Relaxed structures from a DFT study of an O vacancy near the interface of amorphous Al2O3 on bixbyite In2O3(001)

They can include metastable forms and reference structures, such as a clean host or a free molecule. Learned potentials proposed many of the starting structures, and made any amorphous part.

A periodic cell (Al44In48O137, charge +2), relaxed in HSE06:
229
Lattice="10.1571 0 0 0 10.1571 0 0 0 26.5713" pbc="T T T"
O 1.774 4.302 0.037
O 8.829 6.404 0.043
O 6.445 4.101 0.155
O 3.809 9.642 0.31
In 2.697 7.959 1.039
In 7.82 2.72 1.133
In 0.052 4.93 1.135
In 0.141 9.889 1.097
In 5.266 0.638 1.236
In 2.678 2.789 1.194
In 7.598 7.816 1.195
In 5.367 5.505 1.336
O 9.29 1.288 2.094
O 1.221 6.465 2.08
O 6.277 9.153 2.143
O 4.127 4.105 2.185
O 4.006 6.874 2.346
O 1.677 9.266 2.421
O 3.624 1.396 2.53
O 8.7 4.152 2.501
O 9.06 8.713 2.499
O 6.462 1.788 2.621
O 1.329 3.684 2.611
O 6.799 6.399 2.566
In 2.636 5.284 3.324
In 7.785 0.175 3.354
In 9.963 2.713 3.701
In 0.465 7.783 3.659
In 5.516 7.818 3.716
In 4.876 2.733 3.762
In 2.651 0.211 4.025
In 7.776 5.254 4.101
O 1.333 1.751 4.836
O 6.416 3.71 4.831
O 9.097 6.836 4.812
O 3.981 8.771 4.77
O 8.732 1.31 4.865
O 3.636 4.17 4.895
O 1.705 6.396 4.861
O 6.775 9.226 4.874
O 1.237 9.145 5.201
O 4.087 1.372 5.271
O 9.192 4.06 5.268
O 6.307 6.47 5.256
In 0.138 0.519 6.234
In 2.674 2.733 6.246
In 7.757 2.719 6.245
In 0.143 5.611 6.241
In 2.655 7.807 6.228
In 7.746 7.805 6.236
In 5.209 10.001 6.237
In 5.206 4.925 6.258
O 6.329 1.382 7.196
O 1.258 4.072 7.213
O 4.075 6.46 7.202
O 9.175 9.14 7.191
O 1.707 1.296 7.587
O 9.104 1.742 7.639
O 6.784 4.143 7.566
O 8.721 6.378 7.566
O 1.323 6.838 7.645
O 6.396 8.773 7.636
O 3.631 9.222 7.556
O 4.018 3.684 7.675
In 7.749 0.178 8.419
In 2.669 5.26 8.445
In 0.49 2.708 8.77
In 5.561 2.716 8.79
In 4.858 7.802 8.761
In 9.938 7.794 8.778
In 2.664 0.17 9.118
In 7.763 5.25 9.102
O 4.015 1.727 9.94
O 9.107 3.659 9.881
O 6.406 6.828 9.854
O 1.321 8.761 9.91
O 6.784 1.287 9.952
O 1.706 4.124 9.984
O 3.633 6.387 9.971
O 8.713 9.212 9.954
O 6.37 4.065 10.315
O 9.179 6.431 10.338
O 4.08 9.155 10.328
O 1.241 1.357 10.365
In 5.203 0.523 11.327
In 2.674 2.674 11.337
In 7.779 2.702 11.291
In 0.132 4.872 11.295
In 5.247 5.606 11.283
In 2.684 7.819 11.304
In 7.718 7.781 11.292
In 0.11 9.987 11.319
O 4.134 4.027 12.166
O 1.239 6.414 12.318
O 6.28 9.123 12.262
O 9.168 1.347 12.403
O 6.788 6.351 12.639
O 6.426 1.795 12.652
O 8.764 4.104 12.652
O 4.029 6.871 12.7
O 9.09 8.746 12.664
O 1.667 9.163 12.697
O 1.361 3.634 12.753
O 3.619 1.299 12.858
In 2.736 5.254 13.347
In 7.663 0.089 13.456
In 4.918 2.73 13.839
In 0.396 7.698 13.784
In 10.005 2.706 13.9
In 5.521 7.727 13.948
In 7.874 5.28 14.157
In 2.59 0.037 14.274
O 3.845 4.271 14.811
O 8.954 6.917 14.897
O 6.989 8.907 14.939
O 4.162 9.032 15.032
O 1.069 1.356 15.081
O 6.675 3.584 15.079
O 8.663 1.084 15.215
O 5.781 1.231 15.217
O 2.051 6.237 15.19
O 9.314 4.075 15.368
O 6.196 6.198 15.361
O 1.134 8.835 15.492
Al 7.241 2.014 15.75
Al 10.096 0.124 16.036
Al 7.973 7.946 15.983
Al 4.793 0.113 16.127
Al 3.015 4.924 16.232
Al 6.017 4.735 16.289
O 3.347 1.124 16.373
O 1.593 3.834 16.454
Al 1.648 7.314 16.581
Al 1.907 2.057 16.739
Al 0.014 4.689 16.755
O 9.177 8.965 16.918
O 4.583 4.139 17.174
O 0.14 6.449 17.247
O 7.443 4.802 17.45
O 0.609 1.011 17.503
O 7.237 2.066 17.509
O 2.821 6.181 17.528
O 7.223 7.519 17.546
O 5.64 9.854 17.62
O 1.486 8.502 18.168
O 9.728 3.781 18.349
Al 9.785 7.885 18.325
O 2.389 2.744 18.544
Al 7.953 3.368 18.514
Al 4.107 3.213 18.591
Al 7.54 6.137 18.597
Al 5.981 8.294 18.647
Al 6.536 0.858 18.661
Al 0.993 0.01 18.845
O 4.277 7.879 18.887
Al 3.139 6.047 19.27
O 5.075 1.859 19.361
Al 1.043 3.61 19.388
Al 2.857 8.621 19.419
O 8.958 6.75 19.57
O 9.76 9.329 19.583
O 2.575 0.176 19.687
O 4.157 4.574 19.739
O 6.313 6.723 19.668
O 6.92 9.553 19.66
O 6.922 4.115 19.778
O 7.901 1.838 19.852
O 1.66 5.133 19.948
O 2.392 7.32 20.455
Al 4.07 0.996 20.735
Al 8.361 9.483 20.687
Al 5.969 5.431 20.811
Al 6.523 2.703 20.931
O 0.45 2.76 20.89
Al 9.027 2.075 21.252
Al 8.648 6.591 21.374
O 3.214 2.407 21.47
Al 3.831 4.215 21.54
Al 1.673 6.1 21.625
O 4.425 6.11 21.558
O 5.686 1.24 21.68
O 3.807 9.488 21.76
O 9.133 0.436 21.883
O 5.529 3.899 21.864
O 7.355 5.61 21.931
O 7.968 8.201 21.857
O 10.113 5.922 22.149
O 7.879 2.96 22.152
Al 3.971 7.668 22.25
Al 1.629 2.775 22.336
O 2.312 4.534 22.377
O 1.44 0.977 22.824
O 2.405 7.265 22.948
Al 2.955 0.107 23.112
Al 7.059 4.225 23.206
Al 10.119 0.104 23.363
Al 6.967 8.27 23.396
Al 5.774 1.228 23.451
O 5.238 7.751 23.555
Al 10.108 4.983 23.726
O 0.685 3.312 23.857
O 4.113 1.052 24.028
O 0.109 8.621 23.954
O 6.896 10.018 23.961
O 6.226 2.753 24.188
O 8.504 4.713 24.29
O 6.174 5.356 24.291
O 7.976 7.391 24.503
Al 1.758 7.869 24.561
O 2.547 9.452 24.563
O 9.398 1.066 24.699
O 0.93 6.07 24.736
Al 4.919 6.451 24.914
O 4.052 4.707 25.197
Al 7.888 0.367 25.381
Al 0.297 2.398 25.395
Al 2.434 5.335 25.43
Al 7.526 5.822 25.375
Al 5.273 3.406 25.533
Al 9.47 7.834 25.451
O 3.201 6.975 25.592
Al 3.225 0.629 25.662
O 1.604 1.417 26.23
O 6.05 6.787 26.341
O 0.909 8.253 26.337
O 8.599 9.193 26.334
O 4.234 2.13 26.374
O 6.923 1.191 26.526
O 9.479 3.259 26.537

A periodic cell (Al88In96O275, charge +2), relaxed in HSE06:
459
Lattice="10.1571 10.1571 0 -10.1571 10.1571 0 0 0 26.5713" pbc="T T T"
O 1.755 4.088 0.011
O -8.566 11.328 0.031
O -3.724 4.025 0.175
O -3.708 14.15 0.21
O -6.284 9.506 0.344
O 3.877 9.525 0.34
O 1.923 14.616 0.262
In 2.727 7.807 0.943
In -7.478 7.806 0.966
In -2.308 2.695 1.122
In 0.072 4.954 1.064
In 7.622 7.8 1.141
In 0.222 9.845 1.085
In -2.277 12.85 1.139
In 0.084 15.119 1.1
In 0.217 20.04 1.079
In -2.537 7.759 1.161
In -4.841 10.715 1.238
In 5.293 10.751 1.238
In -4.806 5.455 1.299
In 5.395 5.457 1.29
In -7.346 12.908 1.337
In 2.696 12.944 1.281
O -0.846 1.28 2.108
O 1.252 6.391 2.065
O -3.827 9.097 2.14
O 6.322 9.12 2.123
O -0.833 11.403 2.11
O 1.199 16.603 2.137
O 4.183 14.213 2.248
O -6.148 6.814 2.349
O 4.034 6.803 2.339
O -5.944 14.218 2.251
O -8.441 9.192 2.42
O 1.732 9.15 2.404
O -1.075 18.857 2.449
O -1.402 4.149 2.469
O -3.352 6.353 2.538
O -1.06 8.66 2.469
O -1.414 14.306 2.487
O -3.33 16.537 2.533
O 1.395 3.655 2.642
O -6.435 11.473 2.587
O 3.664 11.502 2.56
O -3.645 11.889 2.633
O 6.492 11.906 2.619
O 1.365 13.813 2.703
In 2.683 5.258 3.335
In -2.318 10.288 3.337
In 7.828 10.309 3.33
In 2.653 15.422 3.332
In 0.504 7.744 3.624
In 0.482 17.937 3.644
In -0.165 2.696 3.678
In -4.631 7.779 3.683
In 5.539 7.788 3.675
In -0.179 12.847 3.7
In -5.204 12.833 3.798
In 4.913 12.851 3.773
In -7.488 10.315 4.016
In 2.669 10.317 4
In -2.356 5.234 4.064
In -2.352 15.407 4.069
O 1.36 1.725 4.825
O -1.035 6.816 4.792
O -6.147 8.74 4.769
O 4.014 8.739 4.759
O 6.797 9.211 4.85
O 1.354 11.865 4.832
O -3.701 13.862 4.834
O 6.448 13.852 4.82
O -1.045 16.994 4.801
O 3.673 4.145 4.912
O 1.733 6.374 4.855
O -3.362 9.204 4.855
O -1.409 11.449 4.871
O 8.755 11.45 4.866
O 3.661 14.311 4.915
O 1.726 16.54 4.88
O -0.941 4.046 5.248
O -3.827 6.452 5.238
O 6.326 6.457 5.237
O -8.907 9.131 5.209
O 1.256 9.116 5.19
O -6.056 11.507 5.295
O 4.1 11.506 5.28
O -0.949 14.214 5.264
In 0.154 0.517 6.222
In -2.377 2.712 6.226
In 2.69 2.721 6.235
In 0.158 5.601 6.22
In -7.49 7.795 6.22
In -2.396 7.794 6.205
In 2.673 7.797 6.211
In 7.758 7.801 6.213
In -4.928 9.979 6.216
In 5.231 9.984 6.21
In 0.159 10.661 6.217
In -2.373 12.876 6.237
In 2.686 12.877 6.227
In -4.931 15.081 6.248
In 5.222 15.076 6.24
In 0.158 15.769 6.225
O 1.272 4.069 7.204
O -6.065 6.457 7.193
O 4.093 6.458 7.198
O -0.975 9.136 7.16
O -3.819 11.541 7.177
O 6.345 11.535 7.175
O 1.27 14.227 7.198
O -0.974 19.298 7.178
O -3.358 4.14 7.547
O -1.422 6.378 7.55
O -6.524 9.225 7.546
O 3.641 9.221 7.542
O -1.039 1.745 7.635
O 1.335 6.834 7.63
O -3.753 8.769 7.616
O 6.407 8.771 7.619
O -8.444 11.46 7.585
O 1.711 11.457 7.575
O -1.04 11.9 7.634
O -3.363 14.299 7.561
O -1.428 16.539 7.552
O 1.332 16.994 7.647
O -6.132 13.846 7.674
O 4.024 13.843 7.67
In 2.681 5.264 8.43
In 7.755 10.342 8.396
In -2.414 10.35 8.382
In 2.68 15.42 8.426
In -5.309 7.816 8.74
In -0.212 7.803 8.746
In 4.858 7.815 8.748
In 0.489 12.891 8.746
In 0.498 2.721 8.761
In -4.591 12.881 8.773
In 5.569 12.878 8.76
In -0.212 17.961 8.76
In -2.388 5.261 9.081
In -7.49 10.344 9.11
In 2.672 10.342 9.094
In -2.399 15.427 9.089
O -3.758 6.836 9.812
O 6.4 6.841 9.835
O -1.043 3.688 9.852
O 1.313 8.782 9.881
O -1.452 9.235 9.893
O 8.717 9.231 9.932
O -3.376 11.463 9.938
O 6.783 11.459 9.927
O -6.151 11.92 9.935
O 4.01 11.905 9.916
O -1.055 13.843 9.864
O 1.319 18.936 9.897
O 1.711 4.152 9.98
O 3.623 6.407 9.967
O 1.7 14.312 9.969
O 3.626 16.566 9.956
O -3.795 4.086 10.286
O -0.969 6.467 10.334
O -6.085 9.175 10.31
O 4.071 9.172 10.315
O 1.244 11.556 10.329
O -3.808 14.246 10.303
O -0.978 16.613 10.324
O 1.248 1.385 10.363
In -2.486 7.83 11.226
In 0.076 10.066 11.238
In -2.388 2.727 11.254
In 2.677 2.717 11.348
In 0.138 4.902 11.284
In -4.927 5.62 11.257
In 5.23 5.624 11.279
In -7.48 7.839 11.298
In 2.674 7.845 11.291
In 7.715 7.813 11.266
In -4.98 10.717 11.315
In 5.186 10.715 11.308
In -2.399 12.9 11.276
In 2.674 12.871 11.319
In 0.128 15.058 11.284
In 0.112 20.166 11.3
O -3.907 9.16 12.225
O 6.272 9.157 12.213
O -6.027 14.229 12.222
O 4.126 14.215 12.154
O 1.224 16.6 12.338
O -1.003 1.377 12.355
O 1.24 6.437 12.389
O -1.008 11.566 12.373
O -1.144 8.854 12.549
O -1.412 4.134 12.594
O -3.383 6.393 12.582
O 1.631 9.241 12.617
O -3.762 11.996 12.641
O 6.408 11.989 12.621
O -1.421 14.31 12.629
O -3.38 16.554 12.595
O -1.072 18.94 12.642
O 1.348 3.686 12.74
O -6.14 6.886 12.681
O 3.991 6.885 12.7
O -8.491 9.191 12.679
O 1.341 13.824 12.728
O -6.546 11.477 12.839
O 3.608 11.499 12.819
In 2.735 5.291 13.447
In -2.536 10.324 13.423
In 7.646 10.294 13.413
In 2.721 15.44 13.363
In 0.28 7.837 13.616
In 4.91 12.915 13.847
In 0.389 17.907 13.79
In -0.167 2.719 13.852
In -4.637 7.742 13.918
In 5.495 7.771 13.905
In -5.272 12.901 13.873
In -0.184 12.924 13.891
In -2.31 5.305 14.09
In -2.299 15.496 14.127
In 2.542 10.27 14.224
In -7.571 10.216 14.268
O -1.225 6.988 14.773
O 3.795 14.421 14.793
O 3.652 4.135 14.882
O -3.164 8.948 14.87
O 6.959 8.956 14.875
O 4.127 9.088 14.916
O -1.237 17.145 14.877
O 1.051 1.394 15.024
O -5.988 9.025 14.996
O -3.468 3.577 15.067
O 1.023 11.571 15.058
O -3.472 13.742 15.09
O 6.101 6.163 15.232
O -1.517 11.304 15.199
O 8.659 11.262 15.174
O -4.387 11.406 15.227
O 5.79 11.407 15.191
O 2.116 16.456 15.24
O -0.888 4.098 15.269
O -3.969 6.152 15.286
O 0.982 8.892 15.347
O -0.82 14.354 15.323
O 2.312 6.336 15.501
O 1.13 19.039 15.478
Al -2.938 12.175 15.794
Al 7.246 12.171 15.761
Al -2.153 8.022 15.917
Al 7.974 8.066 15.94
Al -0.056 0.177 16.01
Al 4.752 10.295 16.044
Al -5.378 10.264 16.102
Al -0.088 10.376 16.062
O 3.316 11.327 16.213
Al -4.058 4.734 16.293
O -6.847 11.259 16.257
Al -4.114 14.933 16.252
Al 3.055 15.116 16.261
Al 2.975 4.884 16.39
Al 1.314 7.434 16.45
O 1.602 14.044 16.415
O 1.462 3.846 16.461
Al 1.69 17.519 16.636
Al 1.913 2.086 16.687
Al -0.15 4.703 16.709
Al 1.898 12.25 16.698
Al 0.063 14.959 16.705
O -1.036 9.063 16.902
O -1.008 19.2 16.895
O -0.066 6.451 17.099
O 4.645 14.291 17.113
O -5.511 14.354 17.145
O 0.152 16.708 17.228
O -2.572 4.781 17.427
O -3.015 7.549 17.375
O 7.078 7.586 17.381
O -2.699 15.031 17.398
O 0.609 1.084 17.457
O 0.627 11.215 17.51
O 7.287 12.208 17.52
O -4.56 9.858 17.59
O 5.517 9.853 17.551
O -2.856 12.219 17.564
O 2.838 16.329 17.617
O 1.381 8.376 17.973
O 2.511 5.537 18.076
O 1.464 18.772 18.14
O -0.391 14.105 18.292
Al -0.362 18.18 18.33
O 2.538 2.791 18.418
O -0.304 3.909 18.418
Al -2.473 6.252 18.409
Al -0.385 8.198 18.398
O 2.437 12.914 18.442
Al -2.15 13.631 18.414
Al -2.62 16.444 18.442
Al -2.095 3.326 18.55
Al 4.161 13.341 18.519
Al -4.231 8.243 18.578
Al 5.82 8.279 18.551
Al -5.906 13.38 18.568
Al -3.624 10.952 18.718
Al 6.453 10.962 18.662
O 4.07 7.848 18.808
Al -9.206 10.29 18.849
Al 1.507 4.212 18.859
O -5.941 7.916 18.979
Al 2.557 8.634 19.258
Al 0.776 10.877 19.258
O 4.962 11.935 19.315
Al 1.091 13.744 19.324
O -3.862 6.553 19.4
O 6.162 6.592 19.424
O -5.109 11.962 19.373
Al 3.329 16.301 19.384
Al 3.427 6.196 19.527
O -1.209 6.951 19.483
Al -7.396 8.66 19.483
O -1.284 17.048 19.457
O -0.46 19.638 19.542
O -3.291 9.389 19.587
O 6.764 9.415 19.582
O -0.413 9.567 19.611
O 4.291 14.69 19.638
O 4.351 4.534 19.731
O 2.464 10.346 19.696
O -7.64 10.395 19.705
O -3.194 14.075 19.741
O -3.203 3.904 19.768
O 7.683 11.637 19.91
O -2.432 11.601 20.058
O 0.304 12.354 20.155
O 1.889 15.046 20.194
O 2.121 7.321 20.332
O 2.144 17.448 20.326
O 1.978 4.813 20.488
Al -4.2 5.297 20.592
Al 8.233 9.908 20.586
Al -4.211 15.464 20.642
Al -1.915 9.841 20.683
Al 3.929 11.151 20.731
Al -6.187 11.172 20.756
Al -3.653 12.729 20.934
Al 6.541 12.701 20.916
O -5.835 6.228 21.206
O 4.301 6.295 21.245
Al -1.601 6.773 21.275
Al -1.589 16.954 21.274
Al 3.706 14.359 21.394
Al 3.67 4.206 21.465
O -7.046 12.595 21.488
O 3.09 12.607 21.473
Al -0.899 12.421 21.562
Al 1.664 6.2 21.689
O -6.398 9.438 21.701
O -4.611 11.379 21.739
O 5.525 11.389 21.695
Al 1.688 16.292 21.662
O -2.85 5.658 21.762
O -2.257 8.366 21.809
O 7.908 8.406 21.772
O 3.73 9.503 21.783
O -4.699 14.102 21.831
O 5.447 14.093 21.79
O -2.849 15.853 21.761
O 9.199 10.7 21.945
O -0.102 6.11 22.021
O -0.985 10.693 22.028
O -0.087 16.282 21.998
O -2.398 13.103 22.137
Al -6.122 7.667 22.198
Al 3.989 7.741 22.237
O -2.507 2.875 22.258
O 0.142 13.554 22.489
O 0.149 3.332 22.644
O 2.493 14.804 22.633
Al -1.107 2.107 22.785
Al 1.843 2.722 22.76
O -8.641 10.998 22.782
Al 1.816 13.004 22.786
O 2.596 4.592 22.873
O 2.415 7.326 22.917
O 1.471 11.135 22.905
O 2.449 17.491 22.886
Al -3.313 4.277 23.103
Al -3.224 14.404 23.118
Al -7.181 10.083 23.173
Al 2.919 10.189 23.192
Al 6.933 8.35 23.311
Al -10.09 10.088 23.284
Al -0.224 4.975 23.415
Al -3.203 8.318 23.359
Al 0.011 10.233 23.412
Al -0.187 15.117 23.397
O -4.921 7.766 23.5
O 5.232 7.76 23.501
Al -4.407 11.36 23.49
Al 5.67 11.401 23.454
O 6.838 10.075 23.935
O 0.142 18.653 23.931
O 0.124 8.564 23.959
O -3.228 10.043 23.988
O -6.019 11.015 24.1
O 4.063 11.14 24.11
O -1.758 4.674 24.156
O -4.053 5.437 24.2
O -4.009 12.906 24.193
O 6.092 12.924 24.196
O -1.718 14.891 24.168
O -4.036 15.567 24.211
O -0.843 1.16 24.375
O -2.196 7.398 24.448
O -2.216 17.63 24.439
O 1.886 2.881 24.511
O 0.918 15.994 24.542
O 0.918 5.745 24.558
Al 1.796 7.73 24.606
O 1.658 13.283 24.575
Al 1.786 17.843 24.577
O -7.702 9.38 24.654
O 2.477 9.403 24.653
O -0.648 11.217 24.79
Al 2.396 4.665 24.882
Al -5.335 6.392 24.945
Al 4.848 6.408 24.945
Al 2.309 14.964 25.163
Al -2.646 16.048 25.233
Al -2.669 5.83 25.269
Al 7.904 10.575 25.297
O 4.086 14.777 25.304
O 4.115 4.635 25.402
Al -0.706 7.817 25.412
Al -2.213 10.527 25.389
Al -0.701 17.999 25.411
O 3.201 6.927 25.514
O 3.166 17.035 25.519
Al 0.47 12.425 25.592
Al -4.879 13.452 25.618
Al 5.23 13.454 25.618
Al -6.931 10.649 25.734
Al 3.215 10.676 25.751
Al 0.819 2.619 25.87
O -4.114 6.742 26.321
O 6.068 6.758 26.316
O 0.891 8.066 26.315
O -1.531 9.17 26.331
O 8.683 9.28 26.253
O 0.886 18.247 26.325
O -5.933 12.166 26.43
O 4.193 12.191 26.45
O -0.668 3.226 26.494
O -1.35 6.355 26.538
O -3.197 11.336 26.531
O 6.94 11.35 26.492
O -1.353 16.57 26.527
O 1.58 11.343 26.554
O -0.583 13.399 26.559
